Relaxed surfaces of La8Pb5Sb (I-4)

Miller indices refer to the conventional cell with roughly a = 9.9 Å, c = 9.9 Å. A slab's termination, or an adsorbate's site, needn't be the most stable one. Unless it was free, the lattice is the bulk crystal's, which may come from another functional.

A (231) slab (32 La, 20 Pb and 4 Sb atoms), relaxed in r2SCAN+rVV10 with the first 27 atoms held:
56
Lattice="8.515 0 0 2.8759 21.229 0 0 0 27.6109" pbc="T T F"
Pb 1.419 4.929 11.781
La 8.207 7.698 11.753
La 11.06 20.821 11.904
Pb 2.857 9.294 12.108
Pb 9.951 14.598 12.122
La 3.807 17.256 12.109
La 8.062 17.252 12.097
Sb 7.111 10.999 12.443
La 2.54 2.01 12.695
La 3.967 12.62 12.699
La 6.781 3.915 13.078
Pb 5.707 19.719 13.101
La 3.947 6.424 13.213
Pb 5.702 15.177 13.763
La 5.354 0.119 14.382
Pb 9.956 18.578 14.41
La 8.207 13.241 14.533
Pb 8.518 1.715 14.738
La 5.209 9.672 14.727
La 9.469 9.676 14.738
Pb 7.098 7.018 14.751
Sb 4.257 3.42 15.073
La 1.113 5.04 15.328
La 2.562 15.66 15.324
Pb 2.853 12.139 15.73
La 6.804 17.564 15.707
La 3.97 20.073 15.842
La 3.848 19.373 8.196
La 2.71 15.323 9.214
Pb 4.146 12.449 9.266
Pb 1.626 1.032 9.434
Pb 5.683 17.051 9.423
La 7.984 3.465 9.65
La 3.722 3.724 9.725
Sb 9.994 18.43 9.852
La 5.283 9.575 10.133
La 6.988 20.19 10.131
Pb 5.854 6.061 10.336
La 9.74 11.546 10.531
La 6.637 14.066 10.61
Pb 5.703 1.58 11.138
Pb 2.927 7.642 16.307
Pb 7.216 10.906 17.034
La 5.49 13.778 16.978
La 5.316 5.665 17.054
La 6.606 1.887 17.401
La 2.118 2.048 17.442
Pb 8.459 15.369 17.381
Pb 7.155 20.626 17.376
La 8.535 7.816 17.713
Sb 4.209 17.009 17.661
La 9.746 18.502 17.924
Pb 8.208 4.577 18.211
La 9.574 12.575 18.223
Pb 2.978 21.095 18.913
La 5.347 19.222 19.486

A (312) slab (32 La, 20 Pb and 4 Sb atoms), relaxed in r2SCAN+rVV10 with the first 27 atoms held:
56
Lattice="8.515 0 0 2.8082 21.238 0 0 0 27.6072" pbc="T T F"
La 8.846 12.231 11.766
Pb 7.101 14.997 11.793
La 8.806 20.34 11.903
La 0.498 2.693 12.134
La 4.753 2.685 12.124
Sb 7.111 5.334 12.123
Pb 5.684 10.643 12.123
Pb 1.435 8.939 12.458
La 4.587 7.309 12.689
La 5.992 17.934 12.7
Pb 2.858 0.214 13.101
La 10.252 16.032 13.076
La 4.571 13.51 13.219
Pb 2.85 4.773 13.768
Pb 7.124 1.347 14.421
La 3.161 19.819 14.394
La 8.829 6.691 14.531
La 3.329 10.281 14.762
La 7.584 10.273 14.752
Sb 9.942 12.922 14.751
Pb 8.515 18.232 14.751
Pb 4.266 16.528 15.086
La 6.015 4.284 15.328
La 7.418 14.897 15.317
La 1.759 2.383 15.704
Pb 5.689 7.802 15.729
La 7.401 21.098 15.847
La 4.695 0.556 8.277
La 5.873 4.592 9.224
Pb 4.426 7.457 9.275
Pb 2.872 2.901 9.453
Sb 6.883 18.85 9.49
La 9.06 16.456 9.687
Pb 7.163 1.496 9.823
La 4.786 16.21 9.771
La 3.292 10.353 10.11
La 4.405 20.959 10.122
Pb 2.671 13.856 10.346
La 1.885 5.887 10.607
La 7.309 8.376 10.552
Pb 2.802 18.368 11.144
Pb 5.619 12.308 16.322
La 3.062 6.159 17.002
Pb 1.309 9.049 17.055
La 3.198 14.262 17.063
Pb 8.624 4.575 17.368
La 6.415 17.889 17.445
La 10.438 18.05 17.377
Sb 4.249 20.58 17.363
Pb 4.342 2.985 17.707
La 8.534 12.128 17.71
La 7.321 1.454 17.942
La 7.47 7.345 18.228
Pb 8.823 15.368 18.205
Pb 8.426 20.059 18.907
La 3.248 0.701 19.496

A (121) slab (24 La, 15 Pb and 3 Sb atoms), relaxed in r2SCAN+rVV10 with the first 16 atoms held:
42
Lattice="8.515 0 0 0.0226 13.9002 0 0 0 27.6695" pbc="T T F"
La 2.54 3.389 11.819
La 6.781 5.332 11.835
La 0.954 11.303 12.375
La 5.209 11.297 12.365
Pb 2.831 0.009 12.883
Pb 7.098 8.696 12.891
La 5.354 1.851 13.834
La 1.113 6.863 13.831
Pb 8.518 3.485 13.881
Sb 4.257 5.223 13.887
Pb 2.849 9.574 14.393
Pb 7.103 13.037 14.385
La 1.094 0.875 15.509
La 5.354 7.819 15.515
La 8.224 10.344 15.834
La 3.95 12.286 15.851
La 0.967 12.601 8.094
La 3.738 4.402 8.538
La 8.007 4.158 8.567
Pb 1.655 1.749 8.767
Pb 5.918 6.667 8.833
La 8.153 8.781 9.797
Pb 2.806 10.66 9.765
Sb 7.134 12.038 9.948
La 4.141 13.781 9.868
Pb 1.429 6.061 10.34
Pb 5.688 2.626 10.43
La 3.941 7.914 11.217
La 8.226 0.877 11.44
La 6.713 4.442 16.39
La 2.332 4.428 16.654
Pb 4.271 1.698 16.937
Pb 0.154 7.086 16.906
La 6.9 13.572 17.849
La 2.713 8.947 17.851
Pb 5.644 10.469 17.924
Sb 1.377 12.129 17.885
Pb 4.441 6.121 18.425
Pb 8.485 2.565 18.455
La 2.393 0.762 19.319
La 6.838 7.934 19.266
La 5.487 3.239 19.486

A (105) slab (48 La, 30 Pb and 6 Sb atoms), relaxed in r2SCAN+rVV10 with the first 34 atoms held:
84
Lattice="9.8387 0 0 -4.9194 25.082 0 0 0 28.2128" pbc="T T F"
La 8.066 3.302 11.788
La 5.617 15.85 11.791
La 1.772 4.636 12.055
La 4.239 0.671 12.366
Pb 4.919 3.863 12.451
Pb -2.468 22.674 12.452
Pb 1.23 11.331 12.689
Pb 7.388 0.005 12.934
Sb 4.919 18.816 12.933
La 4.222 21.994 13.017
La 1.787 18.027 13.325
La 5.6 6.843 13.598
La -1.787 19.395 13.598
La 0.698 0.416 13.717
La -1.772 12.95 13.714
Pb -1.23 16.173 13.656
La 1.772 14.284 13.98
La 4.239 10.32 14.291
Pb 2.451 7.24 14.378
Pb 4.919 13.512 14.377
Pb 1.23 20.98 14.615
Sb 0 3.383 14.859
La -0.698 6.56 14.943
Pb 7.388 9.654 14.86
La 6.706 2.593 15.251
La 3.133 3.961 15.524
La 5.6 16.492 15.523
Pb 3.689 0.739 15.582
La 0.698 10.064 15.643
La -1.772 22.599 15.64
La 1.772 23.933 15.906
La 4.239 19.968 16.217
Pb 2.451 16.889 16.304
Pb 4.919 23.16 16.303
La 0.586 3.09 7.979
Pb 7.41 3.726 8.589
La -0.554 6.454 8.646
Pb 2.458 5.574 8.97
La 4.336 2.713 9.253
Sb -0.04 24.642 9.272
La -3.08 23.866 9.543
La 7.967 0.106 9.742
Pb 3.974 21.991 9.725
La 0.602 12.723 9.948
La 5.532 6.21 9.98
La 3.103 18.831 10.047
La -3.199 20.042 10.304
Pb -2.463 13.224 10.486
La -0.632 16.108 10.532
Pb -0.044 19.24 10.552
Pb 1.185 1.675 10.74
Pb 2.52 15.335 10.801
Sb 4.923 9.158 11.163
La 4.289 12.34 11.189
La 1.851 8.351 11.377
La 0.671 22.242 11.469
La -1.843 9.837 11.637
Pb -1.219 6.612 11.715
Pb 6.134 5.538 16.52
Sb -0.001 13.045 16.542
Pb -2.431 19.29 16.734
La -0.696 16.144 16.998
La 6.709 12.309 17.136
La 3.083 13.52 17.434
La 0.63 1.049 17.452
Pb 3.965 10.337 17.535
La 3.034 7.168 17.593
La 6.699 8.418 17.735
La 0.728 19.749 17.702
Pb -0.079 7.713 18.032
La -0.585 4.529 18.099
Pb 7.298 1.568 18.381
Pb 5.799 15.143 18.482
Sb 0.1 22.75 18.509
Pb 2.54 3.776 18.695
La 4.1 0.691 18.855
La -2.971 21.787 19.121
La 5.57 4.155 19.289
La 3.212 23.372 19.408
La 3.087 17.043 19.46
Pb 3.987 20.098 19.458
La -3.143 17.981 19.61
Pb -0.026 17.469 19.955
Pb -3.67 24.645 20.157

A (112) slab (48 La, 30 Pb and 6 Sb atoms), relaxed in r2SCAN+rVV10 with the first 32 atoms held:
84
Lattice="13.9141 0 0 0 17.0299 0 0 0 27.66" pbc="T T F"
La 2.706 3.967 11.831
La 0.77 8.207 11.817
La 2.706 12.482 11.831
La 0.77 16.722 11.817
La 8.714 2.378 12.393
La 8.701 6.638 12.393
La 8.714 10.893 12.393
La 8.701 15.153 12.393
Pb 11.311 0.026 12.894
Pb 6.094 4.272 12.889
Pb 11.311 8.541 12.894
Pb 6.094 12.787 12.889
La 13.144 2.562 13.843
La 4.251 6.801 13.831
La 13.144 11.077 13.843
La 4.251 15.316 13.831
Pb 2.603 1.436 13.889
Pb 0.863 5.702 13.898
Pb 2.603 9.951 13.889
Pb 0.863 14.217 13.898
Pb 6.957 0.023 14.395
Sb 10.436 4.28 14.395
Pb 6.957 8.538 14.395
Sb 10.436 12.795 14.395
La 5.213 2.545 15.514
La 12.158 6.804 15.516
La 5.213 11.06 15.514
La 12.158 15.319 15.516
La 9.663 1.136 15.843
La 7.727 5.376 15.829
La 9.663 9.651 15.843
La 7.727 13.891 15.829
La 10.005 6.639 8.102
La 10.005 15.154 8.102
La 1.795 0.917 8.57
La 1.567 5.171 8.595
La 1.795 9.432 8.57
La 1.567 13.686 8.595
Pb 4.065 3.088 8.836
Pb 13.096 7.356 8.757
Pb 4.065 11.602 8.836
Pb 13.096 15.871 8.757
La 11.171 1.297 9.839
La 6.187 5.338 9.802
Pb 8.04 8.477 9.792
La 11.171 9.812 9.839
La 6.187 13.853 9.802
Pb 8.04 16.992 9.792
Pb 9.432 4.246 9.937
Pb 9.432 12.761 9.937
Pb 0.007 2.862 10.424
Sb 3.452 7.105 10.363
Pb 0.007 11.377 10.424
Sb 3.452 15.62 10.363
La 5.301 1.115 11.234
La 5.301 9.63 11.234
La 12.172 5.429 11.413
La 12.172 13.944 11.413
La 1.84 3.905 16.392
La 1.84 12.42 16.392
La 1.83 8.056 16.669
La 1.83 16.571 16.669
Pb 12.999 1.464 16.923
Pb 4.471 5.869 16.92
Pb 12.999 9.979 16.923
Pb 4.471 14.384 16.92
La 6.346 8.415 17.835
La 6.346 16.93 17.835
Pb 7.853 2.819 17.927
La 10.964 4.075 17.898
Pb 9.48 7.075 17.923
Pb 7.853 11.334 17.927
La 10.964 12.59 17.898
Pb 9.48 15.59 17.923
Sb 3.51 1.684 18.407
Pb 13.855 5.691 18.445
Sb 3.51 10.199 18.407
Pb 13.855 14.206 18.445
La 5.352 4.041 19.247
La 5.352 12.556 19.247
La 12.051 8.135 19.348
La 12.051 16.649 19.348
La 0.599 2.704 19.453
La 0.599 11.219 19.453
